Relaxed structures from a DFT study of the reaction O-H* + (O)2Zr(NMe2)2* → (O)3Zr(NMe2)* + HNMe2 (later ligand exchange; following O-H* + Zr(NMe2)4 → O-Zr(NMe2)3* + HNMe2 and then O-H* + O-Zr(NMe2)3* → (O)2Zr(NMe2)2* + HNMe2; the grafted Zr is bonded to two O of the surface) on amorphous SiO2 with 4.1 OH per nm²

They can include metastable forms and reference structures, such as a clean host or a free molecule. Learned potentials proposed many of the starting structures, and made any amorphous part.

A slab (C4H22N2O60Si29Zr), relaxed in r2SCAN+rVV10 with the first 34 atoms held:
118
Lattice="12.0481 0 0 -0.1842 12.0409 0 0 0 27.5" pbc="T T F"
H 6.495 8.504 6
H 1.397 2.37 6.221
H 5.891 4.253 6.189
H 11.44 11.547 6.236
O 0.269 11.59 6.618
O 0.771 2.226 6.933
O 8.161 3.645 7.092
H 10.634 4.226 7.212
Si 6.606 3.958 7.436
Si 6.571 8.685 7.449
Si 0.771 0.764 7.654
O 7.192 10.182 7.744
H 2.94 4.14 7.884
Si 9.444 3.98 8.027
O 5.941 2.668 8.148
O 7.549 7.546 8.092
O 5.076 8.57 8.086
O 2.237 0.405 8.21
O 6.488 5.182 8.481
O 9.145 0.083 8.704
O 11.695 0.874 8.784
O 9.067 5.368 8.81
O 3.884 10.753 8.875
O 9.703 2.679 8.951
Si 7.654 6.183 8.968
Si 7.948 10.878 9
Si 3.326 0.06 9.346
Si 10.2 1.178 9.301
Si 4.285 9.267 9.312
O 8.806 9.659 9.647
O 2.968 8.441 9.835
O 6.863 11.426 10.101
O 5.329 9.28 10.562
O 2.308 11.819 10.685
Si 3.025 4.294 9.319
O 3.048 5.891 9.42
O 4.468 1.164 9.657
Si 5.361 2.513 9.665
O 4.387 3.747 9.99
O 1.816 3.583 10.133
O 7.323 6.413 10.537
Si 2.86 7.007 10.54
O 6.515 2.616 10.805
O 10.341 1.105 10.902
O 1.399 6.743 11.195
Si 9.172 9.487 11.236
O 11.722 3.297 11.494
Si 1.291 3.301 11.64
O 4.131 7.016 11.561
O 10.627 10.039 11.616
O 9.011 3.21 11.72
O 8.99 7.966 11.715
Si 7.082 11.502 11.709
Si 10.428 2.41 11.866
Si 4.957 8.388 11.904
O 7.95 0.871 12.046
Si 7.596 2.446 11.999
Si 7.654 7.077 11.967
Si 1.992 0.259 12.141
O 8.13 10.357 12.113
O 1.916 1.898 12.208
O 0.323 11.76 12.394
O 6.397 7.979 12.491
O 1.701 4.558 12.614
Si 1.161 6.107 12.669
O 5.827 11.349 12.72
O 3.969 9.237 12.852
Si 11.384 10.612 12.927
O 7.945 6.048 13.174
O 11.695 6.114 13.238
O 2.735 11.582 13.268
O 10.673 1.934 13.375
O 7.119 2.795 13.507
O 0.113 9.323 13.525
O 1.938 7.185 13.615
Si 3.342 10.234 13.96
O 10.421 11.363 14.025
Si 1.126 8.385 14.389
Si 5.909 11.307 14.372
Si 10.308 0.862 14.538
H 3.308 2.288 14.571
Si 8.268 6.46 14.728
H 8.006 10.572 14.658
O 8.722 1.01 14.83
Si 11.228 6.393 14.797
O 9.769 7.082 14.766
O 6.183 0.767 14.929
Si 7.342 1.892 14.867
O 2.266 9.428 14.88
O 7.101 10.319 14.875
O 4.537 10.683 14.935
H 3.068 4.757 15.111
H 7.088 8.374 15.102
H 2.266 1.146 15.437
O 7.179 7.445 15.364
O 0.203 7.529 15.426
C 2.81 2.088 15.527
O 11.192 4.988 15.587
O 8.323 5.114 15.654
O 11.183 1.362 15.785
N 1.903 3.164 15.878
H 9.247 4.904 15.872
C 2.582 4.442 16.043
H 7.474 3.743 16.059
O 7.223 2.803 16.174
Zr 11.977 3.176 16.224
H 3.59 1.963 16.288
H 1.875 5.229 16.333
H 3.349 4.383 16.824
H 9.778 3.073 17.722
N 11.821 3.325 18.218
C 10.421 3.258 18.598
H 1.699 3.562 18.982
H 10.074 4.191 19.061
H 10.226 2.43 19.292
C 0.667 3.524 19.332
H 0.448 4.462 19.861
H 0.584 2.707 20.061

A slab (C2H15NO60Si29Zr), relaxed in r2SCAN+rVV10 with the first 34 atoms held:
108
Lattice="12.0481 0 0 -0.1842 12.0409 0 0 0 27.5" pbc="T T F"
H 6.495 8.504 6
H 1.397 2.37 6.221
H 5.891 4.253 6.189
H 11.44 11.547 6.236
O 0.269 11.59 6.618
O 0.771 2.226 6.933
O 8.161 3.645 7.092
H 10.634 4.226 7.212
Si 6.606 3.958 7.436
Si 6.571 8.685 7.449
Si 0.771 0.764 7.654
O 7.192 10.182 7.744
H 2.94 4.14 7.884
Si 9.444 3.98 8.027
O 5.941 2.668 8.148
O 7.549 7.546 8.092
O 5.076 8.57 8.086
O 2.237 0.405 8.21
O 6.488 5.182 8.481
O 9.145 0.083 8.704
O 11.695 0.874 8.784
O 9.067 5.368 8.81
O 3.884 10.753 8.875
O 9.703 2.679 8.951
Si 7.654 6.183 8.968
Si 7.948 10.878 9
Si 3.326 0.06 9.346
Si 10.2 1.178 9.301
Si 4.285 9.267 9.312
O 8.806 9.659 9.647
O 2.968 8.441 9.835
O 6.863 11.426 10.101
O 5.329 9.28 10.562
O 2.308 11.819 10.685
Si 3.002 4.295 9.321
O 3.012 5.891 9.446
O 4.47 1.167 9.661
Si 5.35 2.526 9.661
O 4.368 3.753 9.982
O 1.798 3.566 10.125
O 7.321 6.408 10.538
Si 2.844 7.016 10.56
O 6.505 2.682 10.796
O 10.37 1.115 10.895
O 1.392 6.769 11.239
Si 9.155 9.501 11.249
O 11.727 3.31 11.526
Si 1.296 3.297 11.644
O 4.117 7.035 11.579
O 9.028 3.232 11.734
O 8.981 7.974 11.715
O 10.594 10.052 11.679
Si 7.082 11.53 11.71
O 7.988 0.9 11.889
Si 10.437 2.407 11.868
Si 4.956 8.399 11.912
Si 7.607 2.456 11.956
Si 7.651 7.082 11.96
Si 1.991 0.262 12.136
O 8.097 10.357 12.123
O 1.918 1.896 12.21
O 0.329 11.738 12.338
O 6.394 7.973 12.494
O 1.732 4.553 12.602
Si 1.181 6.089 12.702
O 5.865 11.473 12.786
O 4.01 9.274 12.879
Si 11.446 10.585 12.947
O 7.956 6.059 13.175
O 11.718 6.078 13.288
O 2.713 11.584 13.277
O 10.66 1.89 13.367
O 7.127 2.705 13.487
O 0.184 9.275 13.48
O 1.972 7.144 13.662
Si 3.338 10.255 13.979
O 10.638 11.345 14.157
Si 1.16 8.357 14.407
Si 5.894 11.366 14.441
O 8.651 0.643 14.481
Si 10.271 0.807 14.513
Si 8.288 6.496 14.715
Si 7.491 1.764 14.795
Si 11.236 6.382 14.835
O 9.782 7.097 14.781
H 7.934 10.597 14.764
O 2.287 9.414 14.898
O 7.031 10.301 14.931
O 4.502 10.761 14.962
O 6.214 0.809 15.082
H 7.074 8.388 15.14
O 0.208 7.529 15.445
O 7.197 7.455 15.38
H 7.61 4.505 15.644
O 11.135 4.99 15.641
O 8.367 5.116 15.621
O 10.679 1.596 15.857
O 8.017 2.695 15.974
Zr 9.942 3.467 16.257
N 10.068 3.611 18.238
H 9.175 1.71 18.382
H 10.989 5.489 18.404
C 9.572 2.496 19.028
C 10.608 4.691 19.041
H 10.375 2.06 19.635
H 8.767 2.818 19.699
H 11.431 4.332 19.671
H 9.838 5.11 19.7

A slab (C2H15NO60Si29Zr), relaxed in r2SCAN+rVV10 with the first 34 atoms held:
108
Lattice="12.0481 0 0 -0.1842 12.0409 0 0 0 27.5" pbc="T T F"
H 6.495 8.504 6
H 1.397 2.37 6.221
H 5.891 4.253 6.189
H 11.44 11.547 6.236
O 0.269 11.59 6.618
O 0.771 2.226 6.933
O 8.161 3.645 7.092
H 10.634 4.226 7.212
Si 6.606 3.958 7.436
Si 6.571 8.685 7.449
Si 0.771 0.764 7.654
O 7.192 10.182 7.744
H 2.94 4.14 7.884
Si 9.444 3.98 8.027
O 5.941 2.668 8.148
O 7.549 7.546 8.092
O 5.076 8.57 8.086
O 2.237 0.405 8.21
O 6.488 5.182 8.481
O 9.145 0.083 8.704
O 11.695 0.874 8.784
O 9.067 5.368 8.81
O 3.884 10.753 8.875
O 9.703 2.679 8.951
Si 7.654 6.183 8.968
Si 7.948 10.878 9
Si 3.326 0.06 9.346
Si 10.2 1.178 9.301
Si 4.285 9.267 9.312
O 8.806 9.659 9.647
O 2.968 8.441 9.835
O 6.863 11.426 10.101
O 5.329 9.28 10.562
O 2.308 11.819 10.685
Si 2.999 4.299 9.318
O 3.022 5.895 9.431
O 4.469 1.165 9.66
Si 5.343 2.526 9.657
O 4.36 3.749 9.983
O 1.788 3.586 10.126
O 7.326 6.422 10.534
Si 2.852 7.013 10.552
O 6.494 2.672 10.796
O 10.351 1.116 10.899
O 1.398 6.765 11.223
Si 9.154 9.499 11.25
O 11.721 3.302 11.529
Si 1.293 3.309 11.646
O 4.128 7.022 11.567
O 9.007 3.229 11.724
O 8.989 7.976 11.724
O 10.582 10.09 11.671
Si 7.07 11.514 11.708
O 7.956 0.892 11.935
Si 10.422 2.414 11.864
Si 4.965 8.386 11.91
Si 7.591 2.455 11.956
Si 7.666 7.065 11.974
Si 1.994 0.275 12.134
O 8.094 10.354 12.127
O 1.932 1.911 12.204
O 0.319 11.784 12.346
O 6.399 7.957 12.505
O 1.716 4.564 12.608
Si 1.174 6.106 12.692
O 5.842 11.417 12.764
O 3.993 9.256 12.861
Si 11.43 10.628 12.94
O 7.977 6 13.137
O 11.708 6.116 13.263
O 2.716 11.586 13.268
O 10.615 1.916 13.373
O 7.102 2.713 13.492
O 0.175 9.32 13.457
O 1.955 7.172 13.648
Si 3.325 10.242 13.96
O 10.611 11.387 14.154
Si 1.139 8.389 14.385
Si 5.878 11.291 14.415
O 8.623 0.681 14.549
Si 10.245 0.843 14.529
Si 8.329 6.258 14.724
H 7.924 10.465 14.667
Si 7.396 1.721 14.758
Si 11.244 6.417 14.819
O 9.759 7.047 14.774
O 2.266 9.432 14.888
O 7.019 10.252 14.918
O 6.146 0.754 15.026
O 4.492 10.704 14.958
H 7.019 8.039 15.206
O 0.18 7.593 15.425
O 8.533 4.858 15.483
O 7.182 7.122 15.459
O 11.296 5.031 15.642
O 10.639 1.661 15.861
H 7.572 3.601 15.904
O 7.786 2.64 16.054
Zr 10.024 3.594 16.208
H 9.958 5.916 18.094
N 9.983 3.817 18.187
H 9.977 1.752 18.576
C 9.936 5.114 18.835
C 9.937 2.701 19.114
H 9.018 5.225 19.425
H 10.793 5.248 19.506
H 9.013 2.721 19.704
H 10.785 2.734 19.809

A slab (C2H15NO60Si29Zr), relaxed in r2SCAN+rVV10 with the first 34 atoms held:
108
Lattice="12.0481 0 0 -0.1842 12.0409 0 0 0 27.5" pbc="T T F"
H 6.495 8.504 6
H 1.397 2.37 6.221
H 5.891 4.253 6.189
H 11.44 11.547 6.236
O 0.269 11.59 6.618
O 0.771 2.226 6.933
O 8.161 3.645 7.092
H 10.634 4.226 7.212
Si 6.606 3.958 7.436
Si 6.571 8.685 7.449
Si 0.771 0.764 7.654
O 7.192 10.182 7.744
H 2.94 4.14 7.884
Si 9.444 3.98 8.027
O 5.941 2.668 8.148
O 7.549 7.546 8.092
O 5.076 8.57 8.086
O 2.237 0.405 8.21
O 6.488 5.182 8.481
O 9.145 0.083 8.704
O 11.695 0.874 8.784
O 9.067 5.368 8.81
O 3.884 10.753 8.875
O 9.703 2.679 8.951
Si 7.654 6.183 8.968
Si 7.948 10.878 9
Si 3.326 0.06 9.346
Si 10.2 1.178 9.301
Si 4.285 9.267 9.312
O 8.806 9.659 9.647
O 2.968 8.441 9.835
O 6.863 11.426 10.101
O 5.329 9.28 10.562
O 2.308 11.819 10.685
Si 3.002 4.295 9.321
O 3.014 5.891 9.445
O 4.47 1.166 9.661
Si 5.35 2.525 9.661
O 4.367 3.752 9.982
O 1.797 3.568 10.125
O 7.321 6.408 10.538
Si 2.845 7.016 10.559
O 6.505 2.681 10.796
O 10.37 1.115 10.895
O 1.392 6.768 11.237
Si 9.154 9.501 11.249
O 11.726 3.309 11.527
Si 1.296 3.298 11.645
O 4.118 7.035 11.579
O 9.028 3.232 11.733
O 8.982 7.973 11.715
O 10.593 10.053 11.679
Si 7.082 11.53 11.711
O 7.988 0.9 11.89
Si 10.437 2.407 11.869
Si 4.956 8.399 11.912
Si 7.607 2.455 11.956
Si 7.651 7.082 11.96
Si 1.991 0.262 12.136
O 8.096 10.357 12.123
O 1.919 1.896 12.209
O 0.328 11.739 12.338
O 6.394 7.973 12.495
O 1.732 4.553 12.603
Si 1.181 6.09 12.701
O 5.864 11.473 12.786
O 4.01 9.274 12.879
Si 11.446 10.587 12.946
O 7.955 6.058 13.174
O 11.717 6.081 13.285
O 2.712 11.584 13.277
O 10.658 1.89 13.368
O 7.127 2.704 13.487
O 0.184 9.276 13.478
O 1.972 7.144 13.661
Si 3.338 10.255 13.979
O 10.638 11.345 14.158
Si 1.16 8.357 14.406
Si 5.893 11.366 14.441
O 8.65 0.642 14.482
Si 10.27 0.807 14.514
Si 8.288 6.494 14.714
Si 7.49 1.763 14.796
Si 11.235 6.383 14.832
O 9.78 7.097 14.78
H 7.933 10.599 14.769
O 2.286 9.414 14.898
O 7.03 10.301 14.932
O 4.501 10.761 14.962
O 6.212 0.809 15.082
H 7.072 8.383 15.141
O 0.207 7.53 15.444
O 7.195 7.45 15.381
H 7.612 4.503 15.644
O 11.136 4.989 15.636
O 8.369 5.113 15.618
O 10.679 1.595 15.858
O 8.016 2.694 15.975
Zr 9.942 3.468 16.254
N 10.06 3.63 18.235
H 9.184 1.724 18.409
H 10.973 5.514 18.369
C 9.561 2.529 19.043
C 10.584 4.731 19.02
H 10.358 2.116 19.673
H 8.742 2.859 19.692
H 11.398 4.39 19.671
H 9.803 5.165 19.656

A slab (C2H15NO60Si29Zr), relaxed in r2SCAN+rVV10 with the first 34 atoms held:
108
Lattice="12.0481 0 0 -0.1842 12.0409 0 0 0 27.5" pbc="T T F"
H 6.495 8.504 6
H 1.397 2.37 6.221
H 5.891 4.253 6.189
H 11.44 11.547 6.236
O 0.269 11.59 6.618
O 0.771 2.226 6.933
O 8.161 3.645 7.092
H 10.634 4.226 7.212
Si 6.606 3.958 7.436
Si 6.571 8.685 7.449
Si 0.771 0.764 7.654
O 7.192 10.182 7.744
H 2.94 4.14 7.884
Si 9.444 3.98 8.027
O 5.941 2.668 8.148
O 7.549 7.546 8.092
O 5.076 8.57 8.086
O 2.237 0.405 8.21
O 6.488 5.182 8.481
O 9.145 0.083 8.704
O 11.695 0.874 8.784
O 9.067 5.368 8.81
O 3.884 10.753 8.875
O 9.703 2.679 8.951
Si 7.654 6.183 8.968
Si 7.948 10.878 9
Si 3.326 0.06 9.346
Si 10.2 1.178 9.301
Si 4.285 9.267 9.312
O 8.806 9.659 9.647
O 2.968 8.441 9.835
O 6.863 11.426 10.101
O 5.329 9.28 10.562
O 2.308 11.819 10.685
Si 3.014 4.3 9.322
O 3.03 5.896 9.441
O 4.466 1.163 9.655
Si 5.351 2.516 9.655
O 4.375 3.747 9.988
O 1.799 3.597 10.132
O 7.328 6.448 10.525
Si 2.856 7.016 10.559
O 6.524 2.62 10.769
O 10.336 1.109 10.9
O 1.402 6.774 11.237
Si 9.162 9.5 11.24
O 11.716 3.308 11.504
Si 1.287 3.318 11.645
O 4.132 7.025 11.574
O 10.605 10.086 11.607
O 9.005 3.21 11.722
O 9.001 7.982 11.747
Si 7.068 11.517 11.708
Si 10.423 2.414 11.863
Si 4.978 8.386 11.917
O 7.942 0.883 12.047
Si 7.582 2.456 11.977
Si 7.685 7.058 11.972
Si 1.993 0.283 12.136
O 8.107 10.358 12.12
O 1.931 1.92 12.2
O 0.309 11.815 12.381
O 6.406 7.916 12.527
O 1.695 4.574 12.62
Si 1.164 6.121 12.706
O 5.811 11.369 12.712
O 4.005 9.242 12.877
Si 11.384 10.656 12.905
O 8.036 5.918 13.048
O 11.7 6.128 13.295
O 2.731 11.594 13.255
O 10.683 1.907 13.358
O 7.024 2.83 13.449
O 0.149 9.375 13.459
O 1.921 7.203 13.67
Si 3.355 10.263 13.96
O 10.412 11.37 14.032
Si 1.118 8.449 14.38
H 7.92 10.363 14.361
Si 5.906 11.344 14.371
Si 10.256 0.86 14.52
Si 8.584 5.621 14.544
O 9.236 4.162 14.739
O 8.674 1.109 14.8
Si 7.275 1.96 14.823
O 6.141 0.817 14.903
Si 11.34 6.384 14.891
O 9.745 6.704 14.938
O 2.269 9.469 14.878
O 7.111 10.398 14.88
O 4.533 10.728 14.944
O 0.124 7.694 15.424
H 6.66 6.349 15.494
O 7.342 5.682 15.606
O 11.721 5.06 15.733
O 11.026 1.471 15.8
Zr 10.584 3.443 16.029
H 7.117 3.834 16.043
O 7.132 2.87 16.141
N 9.838 3.707 17.864
H 9.937 5.809 17.864
H 9.566 1.639 18.155
C 9.523 4.993 18.459
H 8.438 5.138 18.527
C 9.326 2.587 18.641
H 8.237 2.648 18.739
H 9.941 5.065 19.471
H 9.77 2.577 19.644
